Relaxed surfaces of MgSb2S2Se2 (Pnma)

Miller indices refer to the conventional cell with roughly a = 11.7 Å, b = 3.9 Å, c = 15.2 Å. A slab's termination, or an adsorbate's site, needn't be the most stable one. Unless it was free, the lattice is the bulk crystal's, which may come from another functional.

A (001) slab (4 Mg, 8 S, 8 Sb and 8 Se atoms), relaxed in r2SCAN:
28
Lattice="3.9058 0 0 0 12.1153 0 0 0 28.7333" pbc="T T F"
Se 0.976 11.452 7.044
S 2.929 2.651 7.141
Sb 2.929 0.511 8.331
Mg 0.976 3.73 8.289
S 2.929 5.431 9.18
Sb 0.976 7.73 9.745
Se 2.929 9.464 10.456
Se 0.976 2.654 10.689
Sb 2.929 4.36 11.42
S 0.976 6.701 11.951
Sb 0.976 11.476 12.424
Mg 2.929 8.252 12.92
Se 2.929 0.806 13.437
S 0.976 9.612 13.955
S 0.976 3.554 14.778
Se 2.929 6.864 15.296
Mg 2.929 2.195 15.813
Sb 0.976 5.418 16.309
S 0.976 0.644 16.782
Sb 2.929 10.417 17.313
Se 0.976 8.712 18.044
Se 2.929 3.407 18.277
Sb 0.976 1.672 18.989
S 2.929 11.488 19.553
Sb 2.929 6.569 20.403
Mg 0.976 9.788 20.444
S 2.929 8.708 21.593
Se 0.976 5.394 21.689

A (001) slab (4 Mg, 8 S, 8 Sb and 8 Se atoms), relaxed in r2SCAN:
28
Lattice="3.9058 0 0 0 12.1153 0 0 0 31.2104" pbc="T T F"
Sb 0.976 7.646 7.331
Se 2.929 9.413 7.732
S 0.976 6.634 9.452
Sb 0.976 11.449 9.818
Mg 2.929 8.107 10.405
Se 2.929 0.888 10.683
S 0.976 9.619 11.356
S 0.976 3.523 12.2
Se 2.929 6.873 12.822
Mg 2.929 2.166 13.189
Sb 0.976 5.355 13.751
S 0.976 0.587 14.205
Sb 2.929 10.447 14.79
Se 2.929 3.361 15.628
Se 0.976 8.755 15.583
Sb 0.976 1.668 16.421
S 2.929 11.529 17.005
Sb 2.929 6.761 17.459
Mg 0.976 9.949 18.021
Se 0.976 5.242 18.388
S 2.929 8.593 19.01
S 2.929 2.497 19.854
Se 0.976 11.228 20.527
Mg 0.976 4.008 20.805
Sb 2.929 0.666 21.392
S 2.929 5.481 21.759
Se 0.976 2.702 23.478
Sb 2.929 4.469 23.88

A (101) slab (8 Mg, 16 S, 16 Sb and 16 Se atoms), relaxed in r2SCAN:
56
Lattice="3.9058 0 0 0 19.4195 0 0 0 38.0223" pbc="T T F"
Se 0.976 7.984 7.036
Sb 2.929 7.697 8.747
S 2.929 9.953 9.668
Se 0.976 12.736 10.514
Sb 2.929 14.423 11.017
Mg 0.976 9.967 11.24
Se 0.976 17.346 11.397
Se 0.976 7.348 11.965
Sb 2.929 18.95 12.308
S 2.929 10.284 13.163
S 2.929 14.475 13.443
Sb 2.929 7.876 13.732
S 0.976 1.452 13.831
Mg 0.976 16.077 13.86
S 2.929 17.882 14.494
Mg 2.929 3.067 14.636
S 0.976 4.722 14.899
Sb 0.976 11.327 15.206
S 0.976 8.972 15.874
Sb 0.976 0.234 16.002
Se 0.976 15.202 16.458
Se 2.929 1.858 16.972
Se 2.929 11.848 17.048
Sb 0.976 4.716 17.325
Mg 2.929 9.214 17.63
Se 2.929 6.401 17.787
Sb 2.929 15.38 18.225
S 2.929 17.765 18.645
S 0.976 9.213 19.378
Sb 0.976 11.598 19.798
Se 0.976 1.157 20.235
Mg 0.976 17.763 20.393
Sb 2.929 2.842 20.697
Se 0.976 15.129 20.974
Se 0.976 5.7 21.05
Se 2.929 11.775 21.564
Sb 2.929 7.324 22.02
S 2.929 18.006 22.148
Sb 2.929 15.651 22.816
S 2.929 2.836 23.124
Mg 0.976 4.492 23.386
S 0.976 9.096 23.528
S 2.929 6.107 24.191
Mg 2.929 10.901 24.162
Sb 0.976 19.102 24.29
S 0.976 12.503 24.58
S 0.976 16.694 24.859
Sb 0.976 8.027 25.714
Se 2.929 0.211 26.057
Se 2.929 9.632 26.625
Mg 2.929 17.011 26.782
Sb 0.976 12.555 27.005
Se 2.929 14.242 27.509
S 0.976 17.025 28.354
Sb 0.976 19.281 29.275
Se 2.929 18.993 30.986

A (102) slab (8 Mg, 16 S, 16 Sb and 16 Se atoms), relaxed in r2SCAN with the first 26 atoms held:
56
Lattice="3.9058 0 0 0 28.5912 0 0 0 26.8692" pbc="T T F"
Mg 0.976 15.24 11.094
S 2.929 17.09 11.063
S 2.929 13.528 11.242
Sb 0.976 2.454 11.428
Se 2.929 25.628 11.449
Sb 0.976 23.858 11.49
Se 0.976 6.291 11.69
S 0.976 0.067 11.764
Sb 0.976 19.278 11.828
S 2.929 9.382 11.956
Se 2.929 21.146 12.04
Se 2.929 3.189 13.039
Sb 2.929 7.298 13.278
Sb 0.976 11.026 13.591
Se 0.976 15.135 13.83
Se 0.976 25.769 14.829
S 0.976 8.941 14.913
Sb 2.929 27.637 15.041
S 2.929 18.257 15.105
Se 2.929 12.032 15.179
Sb 2.929 15.87 15.441
Se 0.976 21.287 15.42
Sb 2.929 23.056 15.379
S 0.976 4.795 15.627
S 0.976 1.234 15.806
Mg 2.929 3.083 15.775
Se 0.976 5.189 7.028
Sb 0.976 0.739 7.316
Se 0.976 15.527 8.332
S 0.976 27.276 8.489
Sb 2.929 17.348 8.629
Se 2.929 1.915 8.683
Sb 2.929 5.639 8.726
S 2.929 8.056 8.707
Se 0.976 11.022 8.879
Sb 2.929 12.776 8.933
S 0.976 23.088 9.188
S 0.976 19.62 9.356
Mg 2.929 21.47 9.47
Mg 2.929 28.004 10.077
Mg 0.976 8.553 10.268
Mg 2.929 9.771 16.601
Mg 0.976 18.911 16.792
Mg 0.976 25.445 17.399
S 2.929 27.295 17.513
S 2.929 23.826 17.681
Sb 0.976 5.548 17.936
Se 2.929 7.302 17.991
Sb 0.976 12.685 18.143
Sb 0.976 0.976 18.24
S 0.976 10.268 18.162
Se 0.976 16.409 18.186
S 2.929 19.639 18.38
Se 2.929 2.797 18.537
Sb 2.929 17.585 19.553
Se 2.929 13.135 19.841

A (103) slab (12 Mg, 24 S, 24 Sb and 24 Se atoms), relaxed in r2SCAN with the first 64 atoms held:
84
Lattice="3.9058 0 0 0 39.3872 0 0 0 33.2931" pbc="T T F"
Se 0.976 14.471 11.394
Sb 2.929 22.539 11.628
Sb 0.976 10.378 11.828
S 0.976 38.655 11.816
Se 0.976 20.8 11.957
Se 2.929 35.615 11.999
S 2.929 17.759 12.141
Sb 0.976 33.875 12.329
Se 2.929 2.557 12.563
Sb 2.929 15.46 12.862
S 2.929 27.128 13.012
Se 2.929 11.631 13.231
Mg 0.976 25.308 13.345
Se 2.929 31.289 13.314
Sb 0.976 29.412 13.41
S 0.976 8.538 13.473
Mg 0.976 18.627 13.624
S 2.929 23.644 13.771
S 0.976 4.564 14.854
Mg 2.929 9.58 15.001
S 2.929 19.67 15.152
Sb 2.929 38.183 15.215
Mg 2.929 2.899 15.28
Se 0.976 36.305 15.31
Se 0.976 16.577 15.394
S 0.976 1.08 15.613
Sb 0.976 12.748 15.763
Se 0.976 25.651 16.062
Sb 2.929 33.719 16.296
S 0.976 10.448 16.484
Sb 0.976 21.558 16.497
Se 0.976 31.98 16.626
Se 2.929 7.407 16.667
Sb 2.929 17.829 16.796
S 2.929 28.939 16.809
Sb 0.976 5.668 16.997
Se 2.929 13.736 17.231
Sb 2.929 26.639 17.53
S 2.929 38.307 17.68
Se 2.929 22.811 17.899
Se 2.929 3.082 17.983
Mg 0.976 36.488 18.013
Sb 0.976 1.204 18.078
S 0.976 19.717 18.141
Mg 0.976 29.807 18.292
S 2.929 34.823 18.439
S 0.976 15.744 19.523
Mg 2.929 20.76 19.669
S 2.929 30.849 19.82
Sb 2.929 9.976 19.884
Mg 2.929 14.079 19.948
Se 0.976 8.098 19.979
Se 0.976 27.756 20.063
S 0.976 12.26 20.281
Sb 0.976 23.928 20.431
Se 0.976 36.83 20.73
Sb 2.929 5.512 20.964
S 0.976 21.628 21.152
Se 0.976 3.772 21.294
Se 2.929 18.587 21.336
S 2.929 0.732 21.478
Sb 2.929 29.009 21.465
Sb 0.976 16.848 21.665
Se 2.929 24.916 21.9
Sb 0.976 38.523 7.304
Se 2.929 0.571 8.403
S 0.976 36.735 8.834
S 0.976 32.733 10.181
Mg 2.929 37.72 10.285
Se 0.976 25.139 10.573
Sb 2.929 26.992 10.572
Mg 2.929 31.188 10.728
S 0.976 29.334 10.91
Sb 0.976 1.556 11.125
Sb 2.929 37.831 22.168
S 2.929 10.054 22.383
Mg 0.976 8.2 22.566
Sb 0.976 12.395 22.721
Se 2.929 14.248 22.72
Mg 0.976 1.667 23.008
S 2.929 6.655 23.112
S 2.929 2.652 24.46
Se 0.976 38.816 24.89
Sb 2.929 0.864 25.989
